Relaxed structures from a DFT study of interstitial H near the interface of pseudomorphic Al0.5Ga0.5N on GaN(0001)

They can include metastable forms and reference structures, such as a clean host or a free molecule. Learned potentials proposed many of the starting structures, and made any amorphous part.

A periodic cell (Al80Ga240HN320, net moment 1 μB), relaxed in HSE06:
641
Lattice="12.7344 11.0283 0 -12.7344 11.0283 0 0 0 25.6158" pbc="T T T"
N 0.001 1.84 0.726
N -4.778 4.594 0.681
N -1.591 4.597 0.726
N 1.589 4.594 0.681
N 4.777 4.596 0.726
N -6.37 7.351 0.681
N -3.182 7.354 0.726
N -0.003 7.351 0.681
N 3.185 7.354 0.726
N 6.365 7.351 0.682
N -11.141 10.111 0.726
N -7.962 10.108 0.681
N -4.774 10.111 0.726
N -1.595 10.109 0.681
N 1.593 10.111 0.726
N 4.773 10.108 0.682
N 7.96 10.111 0.726
N 11.14 10.108 0.681
N -9.553 12.865 0.681
N -6.366 12.868 0.726
N -3.186 12.866 0.682
N 0.001 12.868 0.726
N 3.181 12.866 0.682
N 6.368 12.868 0.726
N 9.548 12.865 0.681
N -4.778 15.623 0.681
N -1.591 15.625 0.726
N 1.589 15.623 0.681
N 4.776 15.625 0.726
N -3.182 18.382 0.726
N -0.003 18.379 0.681
N 3.185 18.382 0.726
Ga -3.189 3.674 1.334
Ga 0.004 3.679 1.347
Ga 3.178 3.674 1.334
Ga -4.781 6.431 1.334
Ga -1.588 6.436 1.347
Ga 1.586 6.431 1.334
Ga 4.78 6.436 1.348
Ga -9.547 9.193 1.348
Ga -6.373 9.188 1.334
Ga -3.18 9.194 1.348
Ga -0.006 9.188 1.334
Ga 3.188 9.194 1.348
Ga 6.362 9.188 1.334
Ga 9.555 9.193 1.348
Ga -7.965 11.945 1.334
Ga -1.598 11.945 1.334
Ga 4.77 11.945 1.334
Ga 11.137 11.945 1.334
Ga -11.138 11.95 1.348
Ga -4.771 11.951 1.348
Ga 1.596 11.951 1.348
Ga 7.963 11.95 1.348
Ga -6.363 14.707 1.348
Ga -3.189 14.702 1.334
Ga 0.004 14.708 1.348
Ga 3.178 14.702 1.334
Ga 6.371 14.708 1.348
Ga -4.781 17.459 1.334
Ga -1.588 17.465 1.348
Ga 1.586 17.459 1.334
Ga 4.779 17.465 1.348
Ga -0.006 20.216 1.334
N -3.187 3.675 3.295
N 0.001 3.677 3.303
N 3.181 3.675 3.295
N -4.778 6.433 3.295
N -1.591 6.435 3.303
N 1.589 6.433 3.295
N 4.777 6.435 3.303
N -9.55 9.191 3.304
N -6.37 9.19 3.295
N -3.183 9.192 3.303
N -0.003 9.19 3.295
N 3.185 9.192 3.303
N 6.365 9.19 3.295
N 9.552 9.191 3.304
N -11.142 11.948 3.303
N -7.962 11.946 3.295
N -4.774 11.949 3.304
N -1.595 11.947 3.296
N 1.593 11.949 3.304
N 4.772 11.947 3.296
N 7.96 11.949 3.304
N 11.14 11.946 3.295
N -6.366 14.706 3.304
N -3.186 14.703 3.296
N 0.001 14.706 3.304
N 3.181 14.704 3.296
N 6.368 14.706 3.304
N -4.778 17.46 3.296
N -1.591 17.463 3.304
N 1.589 17.461 3.296
N 4.776 17.463 3.304
N -0.003 20.217 3.295
Ga -0.002 1.838 3.93
Ga -4.776 4.596 3.934
Ga -1.594 4.595 3.93
Ga 1.592 4.596 3.933
Ga 4.774 4.595 3.93
Ga -6.367 7.353 3.934
Ga -3.186 7.352 3.93
Ga 0 7.353 3.934
Ga 3.182 7.352 3.93
Ga 6.368 7.353 3.934
Ga -11.145 10.109 3.931
Ga -7.959 10.11 3.934
Ga -4.778 10.109 3.931
Ga -1.592 10.11 3.934
Ga 1.59 10.109 3.931
Ga 4.776 10.11 3.934
Ga 7.957 10.109 3.931
Ga 11.143 10.11 3.934
Ga -9.551 12.867 3.934
Ga -6.369 12.866 3.931
Ga -3.184 12.867 3.935
Ga -0.002 12.866 3.931
Ga 3.184 12.867 3.935
Ga 6.365 12.866 3.931
Ga 9.551 12.867 3.934
Ga -4.775 15.624 3.935
Ga -1.594 15.623 3.931
Ga 1.592 15.624 3.935
Ga 4.773 15.623 3.931
Ga -3.185 18.38 3.931
Ga 0 18.381 3.934
Ga 3.182 18.38 3.931
N -0.002 1.837 5.89
N -4.777 4.595 5.892
N -1.594 4.595 5.89
N 1.591 4.595 5.891
N 4.774 4.595 5.89
N -6.369 7.353 5.892
N -3.186 7.352 5.89
N -0.001 7.353 5.891
N 3.183 7.353 5.89
N 6.367 7.353 5.892
N -11.144 10.109 5.89
N -7.96 10.11 5.893
N -4.777 10.11 5.891
N -1.593 10.11 5.892
N 1.59 10.11 5.89
N 4.775 10.11 5.892
N 7.958 10.109 5.891
N 11.142 10.109 5.892
N -9.551 12.866 5.892
N -6.369 12.866 5.891
N -3.185 12.867 5.893
N -0.002 12.866 5.891
N 3.183 12.867 5.893
N 6.366 12.866 5.891
N 9.55 12.866 5.891
N -4.776 15.623 5.893
N -1.593 15.623 5.891
N 1.591 15.624 5.893
N 4.774 15.623 5.891
N -3.185 18.38 5.891
N -0.001 18.381 5.893
N 3.182 18.38 5.891
Ga -3.185 3.676 6.523
Ga -0.002 3.676 6.523
Ga 3.183 3.676 6.524
Ga -4.777 6.434 6.524
Ga -1.594 6.433 6.523
Ga 1.591 6.434 6.523
Ga 4.775 6.433 6.523
Ga -9.552 9.19 6.525
Ga -6.368 9.191 6.525
Ga -3.185 9.191 6.524
Ga -0.001 9.191 6.524
Ga 3.182 9.191 6.523
Ga 6.366 9.191 6.524
Ga 9.549 9.19 6.524
Ga -11.144 11.947 6.523
Ga -7.96 11.948 6.525
Ga -4.777 11.947 6.525
Ga -1.593 11.948 6.525
Ga 1.59 11.947 6.525
Ga 4.775 11.948 6.525
Ga 7.957 11.947 6.524
Ga 11.141 11.947 6.523
Ga -6.369 14.704 6.525
Ga -3.185 14.705 6.525
Ga -0.002 14.704 6.525
Ga 3.183 14.705 6.525
Ga 6.365 14.704 6.524
Ga -4.776 17.462 6.525
Ga -1.593 17.461 6.525
Ga 1.591 17.462 6.525
Ga 4.774 17.461 6.524
Ga -0.001 20.219 6.525
N -3.186 3.676 8.48
N -0.002 3.675 8.482
N 3.183 3.676 8.48
N -4.778 6.433 8.48
N -1.595 6.434 8.482
N 1.592 6.434 8.48
N 4.775 6.432 8.482
N -9.552 9.19 8.485
N -6.369 9.191 8.482
N -3.186 9.191 8.483
N -0.001 9.191 8.481
N 3.182 9.192 8.482
N 6.366 9.191 8.482
N 9.549 9.19 8.485
N -11.143 11.946 8.483
N -7.961 11.948 8.483
N -4.778 11.947 8.485
N -1.593 11.947 8.483
N 1.59 11.947 8.485
N 4.774 11.948 8.482
N 7.957 11.947 8.485
N 11.14 11.947 8.48
N -6.369 14.704 8.485
N -3.185 14.704 8.483
N -0.002 14.704 8.485
N 3.182 14.704 8.483
N 6.365 14.704 8.484
N -4.776 17.461 8.482
N -1.593 17.461 8.485
N 1.59 17.461 8.483
N 4.773 17.461 8.485
N -0.001 20.218 8.482
Ga -0.003 1.835 9.114
Ga -4.776 4.596 9.114
Ga -1.595 4.594 9.114
Ga 1.592 4.595 9.111
Ga 4.772 4.595 9.118
Ga -6.368 7.353 9.115
Ga -3.188 7.353 9.114
Ga -0.001 7.354 9.111
Ga 3.183 7.353 9.113
Ga 6.367 7.353 9.115
Ga -11.145 10.108 9.117
Ga -7.96 10.11 9.116
Ga -4.778 10.109 9.118
Ga -1.592 10.109 9.116
Ga 1.589 10.108 9.118
Ga 4.775 10.11 9.115
Ga 7.957 10.109 9.118
Ga 11.142 10.11 9.115
Ga -9.552 12.868 9.116
Ga -6.37 12.866 9.118
Ga -3.184 12.867 9.116
Ga -0.003 12.865 9.118
Ga 3.183 12.867 9.116
Ga 6.365 12.866 9.118
Ga 9.55 12.867 9.115
Ga -4.776 15.624 9.116
Ga -1.594 15.622 9.118
Ga 1.591 15.624 9.116
Ga 4.773 15.623 9.118
Ga -3.186 18.379 9.118
Ga 0 18.381 9.115
Ga 3.181 18.38 9.118
N -0.004 1.831 11.072
N -4.775 4.597 11.072
N -1.597 4.593 11.072
N 1.592 4.597 11.066
N 4.77 4.594 11.079
N -6.368 7.354 11.072
N -3.193 7.353 11.072
N 0 7.353 11.066
N 3.186 7.354 11.07
N 6.37 7.354 11.072
N -11.147 10.107 11.078
N -7.959 10.111 11.073
N -4.781 10.109 11.078
N -1.591 10.109 11.074
N 1.587 10.107 11.079
N 4.777 10.112 11.072
N 7.955 10.108 11.078
N 11.143 10.109 11.072
N -9.551 12.869 11.073
N -6.372 12.865 11.079
N -3.183 12.867 11.073
N -0.004 12.864 11.079
N 3.184 12.867 11.073
N 6.364 12.865 11.078
N 9.552 12.867 11.072
N -4.775 15.624 11.073
N -1.596 15.621 11.079
N 1.592 15.624 11.073
N 4.771 15.622 11.078
N -3.187 18.378 11.078
N 0.001 18.381 11.073
N 3.179 18.379 11.078
Ga -3.187 3.675 11.714
Ga 0 3.673 11.692
Ga 3.177 3.676 11.718
Ga -4.781 6.433 11.714
Ga -1.596 6.436 11.692
Ga 1.593 6.435 11.7
Ga 4.777 6.435 11.703
Ga -9.551 9.191 11.705
Ga -6.372 9.189 11.716
Ga -3.185 9.192 11.704
Ga -0.004 9.186 11.718
Ga 3.185 9.193 11.703
Ga 6.364 9.189 11.715
Ga 9.551 9.191 11.705
Ga -11.143 11.947 11.704
Ga -7.964 11.947 11.716
Ga -4.776 11.949 11.705
Ga -1.596 11.945 11.716
Ga 1.592 11.947 11.706
Ga 4.772 11.947 11.716
Ga 7.96 11.948 11.704
Ga 11.138 11.944 11.714
Ga -6.368 14.706 11.706
Ga -3.188 14.702 11.716
Ga 0 14.704 11.705
Ga 3.179 14.702 11.716
Ga 6.368 14.706 11.704
Ga -4.778 17.46 11.716
Ga -1.591 17.462 11.705
Ga 1.588 17.459 11.716
Ga 4.775 17.462 11.705
Ga -0.004 20.217 11.716
N 0.028 3.672 13.64
N -1.583 6.461 13.64
N -3.216 3.658 13.683
N 3.146 3.663 13.686
N -4.812 6.416 13.683
N 1.587 6.431 13.659
N 4.811 6.452 13.659
N -9.521 9.207 13.659
N -6.4 9.174 13.683
N -3.157 9.212 13.66
N -0.031 9.166 13.686
N 3.217 9.213 13.659
N 6.337 9.173 13.683
N 9.58 9.207 13.659
N -7.992 11.932 13.684
N -1.623 11.929 13.684
N 4.745 11.932 13.683
N 11.109 11.926 13.683
N -11.112 11.961 13.659
N -4.747 11.967 13.66
N 1.621 11.964 13.66
N 7.988 11.965 13.659
N -6.34 14.723 13.66
N -3.215 14.686 13.684
N 0.029 14.721 13.66
N 3.152 14.686 13.683
N 6.396 14.723 13.659
N -4.804 17.443 13.683
N 1.56 17.443 13.683
N -1.562 17.478 13.66
N 4.803 17.479 13.659
N -0.031 20.2 13.683
Ga 0 1.831 14.274
Al -4.779 4.595 14.264
Ga -1.588 4.598 14.27
Al 1.574 4.605 14.264
Ga 4.773 4.598 14.278
Al -0.001 7.334 14.264
Al -6.373 7.352 14.264
Ga -3.19 7.357 14.274
Ga 3.196 7.36 14.274
Al 6.369 7.352 14.265
Ga -11.141 10.109 14.278
Al -7.962 10.11 14.265
Ga -4.776 10.113 14.278
Al -1.593 10.105 14.265
Ga 1.592 10.107 14.278
Al 4.776 10.112 14.265
Ga 7.961 10.111 14.278
Al 11.139 10.107 14.265
Al -9.555 12.869 14.265
Ga -6.367 12.869 14.278
Al -3.186 12.865 14.265
Ga 0.001 12.867 14.278
Al 3.181 12.865 14.265
Ga 6.369 12.869 14.278
Al 9.548 12.865 14.264
Al -4.778 15.622 14.264
Ga -1.59 15.624 14.278
Al 1.589 15.622 14.265
Ga 4.776 15.625 14.278
Ga -3.181 18.381 14.278
Al -0.002 18.379 14.265
Ga 3.184 18.382 14.278
H 0.034 5.535 15.14
N 0.028 1.854 16.235
N -4.814 4.576 16.161
N 1.575 4.569 16.181
N 4.808 4.612 16.238
N -6.401 7.334 16.161
N 6.335 7.334 16.161
N -3.157 7.37 16.236
N -0.032 7.352 16.18
N 3.215 7.371 16.236
N -11.115 10.125 16.237
N -7.992 10.089 16.161
N -4.748 10.126 16.237
N -1.627 10.095 16.162
N 1.622 10.131 16.238
N 4.743 10.092 16.161
N 7.987 10.124 16.236
N 11.109 10.09 16.161
N -9.582 12.844 16.162
N -3.218 12.849 16.161
N 3.152 12.85 16.161
N 9.515 12.844 16.161
N -6.339 12.883 16.237
N 0.028 12.883 16.237
N 6.395 12.883 16.237
N -4.807 15.606 16.161
N -1.563 15.64 16.236
N 1.558 15.605 16.161
N 4.801 15.641 16.236
N -3.155 18.397 16.237
N -0.033 18.362 16.161
N 3.211 18.397 16.237
N -1.58 4.603 16.251
Ga -3.207 3.663 16.811
Al 0.003 3.673 16.808
Ga 3.19 3.662 16.813
Ga -4.787 6.428 16.805
Al -1.593 6.439 16.808
Ga 1.593 6.435 16.818
Al 4.783 6.437 16.801
Al -9.546 9.193 16.801
Ga -6.377 9.185 16.805
Al -3.18 9.194 16.801
Ga -0.009 9.204 16.813
Al 3.19 9.196 16.801
Ga 6.357 9.185 16.805
Al 9.555 9.193 16.801
Al -11.138 11.95 16.801
Ga -7.967 11.939 16.805
Ga -1.603 11.945 16.805
Ga 4.765 11.943 16.805
Al 7.962 11.948 16.801
Ga 11.132 11.941 16.805
Al -4.771 11.951 16.801
Al 1.598 11.954 16.801
Al -6.359 14.708 16.801
Ga -3.193 14.7 16.805
Al 0.004 14.708 16.801
Ga 3.173 14.7 16.805
Al 6.368 14.708 16.801
Ga -4.784 17.456 16.805
Al -1.587 17.465 16.801
Ga 1.582 17.456 16.805
Al 4.779 17.465 16.801
Ga -0.01 20.213 16.805
N 0.033 3.695 18.7
N -1.559 6.454 18.7
N 4.809 6.453 18.696
N -9.517 9.21 18.695
N -3.15 9.211 18.696
N 3.217 9.211 18.696
N 9.584 9.21 18.695
N -11.109 11.968 18.696
N -4.742 11.967 18.696
N 1.626 11.968 18.696
N 7.992 11.966 18.696
N -6.333 14.724 18.696
N 0.033 14.725 18.695
N 6.399 14.724 18.696
N -1.558 17.482 18.695
N 4.809 17.482 18.695
N -3.22 3.656 18.769
N 3.156 3.656 18.771
N -4.808 6.415 18.765
N 1.562 6.417 18.772
N -6.399 9.172 18.765
N -0.032 9.177 18.771
N 6.335 9.172 18.765
N -7.991 11.929 18.765
N -1.624 11.93 18.765
N 4.743 11.93 18.765
N 11.11 11.929 18.765
N -3.215 14.687 18.765
N 3.151 14.687 18.765
N -4.807 17.444 18.765
N 1.56 17.444 18.765
N -0.032 20.201 18.765
Ga 0.008 1.841 19.337
Al -4.784 4.592 19.336
Ga -1.586 4.599 19.335
Al 1.587 4.591 19.335
Ga 4.786 4.601 19.337
Al -6.374 7.349 19.333
Al 6.362 7.349 19.334
Ga -3.178 7.358 19.337
Al -0.007 7.351 19.335
Ga 3.194 7.359 19.338
Ga -11.135 10.114 19.334
Al -7.965 10.106 19.334
Ga -4.768 10.115 19.334
Al -1.599 10.108 19.336
Ga 1.601 10.117 19.337
Al 4.769 10.107 19.334
Ga 7.966 10.114 19.334
Al 11.136 10.106 19.333
Al -9.556 12.861 19.336
Ga -6.359 12.871 19.334
Al -3.19 12.864 19.334
Ga 0.008 12.872 19.334
Al 3.178 12.864 19.334
Ga 6.375 12.871 19.334
Al 9.543 12.861 19.336
Al -4.781 15.621 19.334
Ga -1.584 15.629 19.334
Al 1.585 15.621 19.333
Ga 4.782 15.629 19.334
Ga -3.176 18.386 19.334
Al -0.006 18.378 19.333
Ga 3.191 18.386 19.334
N -4.812 4.576 21.228
N 1.557 4.575 21.227
N -6.403 7.332 21.226
N -0.036 7.333 21.227
N 6.332 7.332 21.226
N -7.994 10.089 21.226
N -1.628 10.09 21.228
N 4.74 10.09 21.226
N 11.107 10.089 21.226
N -9.586 12.846 21.228
N -3.219 12.847 21.226
N 3.148 12.847 21.226
N 9.515 12.846 21.228
N -4.811 15.604 21.226
N 1.556 15.604 21.226
N -0.036 18.361 21.226
N 0.03 1.855 21.297
N -1.563 4.613 21.296
N 4.806 4.614 21.297
N -3.154 7.371 21.297
N 3.214 7.371 21.298
N -11.113 10.127 21.296
N -4.746 10.127 21.296
N 1.622 10.128 21.298
N 7.989 10.127 21.296
N -6.337 12.884 21.296
N 0.03 12.884 21.296
N 6.397 12.884 21.296
N -1.562 15.641 21.296
N 4.805 15.641 21.296
N -3.154 18.398 21.295
N 3.213 18.398 21.295
Ga -3.195 3.67 21.864
Al 0.005 3.679 21.866
Ga 3.174 3.67 21.865
Ga -4.787 6.428 21.865
Al -1.587 6.437 21.866
Ga 1.581 6.428 21.864
Al 4.781 6.437 21.867
Al -9.546 9.194 21.865
Ga -6.378 9.185 21.864
Al -3.179 9.194 21.867
Ga -0.011 9.186 21.865
Al 3.189 9.194 21.867
Ga 6.357 9.185 21.864
Al 9.556 9.194 21.865
Ga -7.969 11.941 21.865
Ga -1.603 11.942 21.865
Ga 4.765 11.942 21.864
Ga 11.132 11.941 21.865
Al -11.138 11.95 21.866
Al -4.771 11.951 21.866
Al 1.597 11.951 21.866
Al 7.963 11.95 21.866
Al -6.362 14.708 21.866
Ga -3.194 14.699 21.864
Al 0.005 14.708 21.865
Ga 3.173 14.699 21.864
Al 6.371 14.708 21.866
Ga -4.786 17.456 21.864
Al -1.587 17.465 21.865
Ga 1.581 17.456 21.864
Al 4.78 17.465 21.865
Ga -0.011 20.213 21.864
N -3.218 3.657 23.823
N 0.035 3.697 23.761
N 3.15 3.657 23.823
N -4.81 6.414 23.823
N 1.558 6.414 23.823
N -1.557 6.454 23.761
N 4.81 6.454 23.762
N -9.516 9.211 23.76
N -6.402 9.171 23.823
N -3.149 9.211 23.761
N -0.034 9.171 23.823
N 3.218 9.211 23.762
N 6.333 9.171 23.823
N 9.585 9.211 23.76
N -7.993 11.928 23.823
N -1.626 11.929 23.823
N 4.741 11.928 23.823
N 11.108 11.928 23.823
N -11.108 11.968 23.761
N -4.741 11.968 23.761
N 1.626 11.968 23.761
N 7.993 11.968 23.761
N -6.332 14.725 23.761
N -3.218 14.685 23.823
N 0.035 14.725 23.761
N 3.149 14.685 23.823
N 6.402 14.725 23.761
N -4.81 17.442 23.823
N 1.557 17.442 23.823
N -1.557 17.482 23.76
N 4.81 17.482 23.761
N -0.034 20.199 23.823
Ga 0.005 1.842 24.39
Al -4.78 4.593 24.398
Ga -1.587 4.599 24.389
Al 1.588 4.593 24.398
Ga 4.781 4.598 24.39
Al -6.371 7.351 24.398
Ga -3.179 7.356 24.39
Al -0.004 7.351 24.398
Ga 3.188 7.356 24.39
Al 6.363 7.351 24.398
Ga -11.138 10.113 24.389
Al -7.963 10.107 24.398
Ga -4.771 10.113 24.39
Al -1.596 10.108 24.398
Ga 1.597 10.113 24.39
Al 4.771 10.108 24.398
Ga 7.964 10.113 24.389
Al 11.139 10.107 24.398
Al -9.555 12.864 24.398
Ga -6.362 12.87 24.39
Al -3.188 12.865 24.398
Ga 0.005 12.87 24.39
Al 3.18 12.865 24.398
Ga 6.372 12.87 24.39
Al 9.547 12.865 24.398
Al -4.779 15.622 24.398
Ga -1.587 15.627 24.389
Al 1.588 15.622 24.398
Ga 4.78 15.627 24.389
Ga -3.179 18.384 24.389
Al -0.004 18.379 24.398
Ga 3.188 18.384 24.389
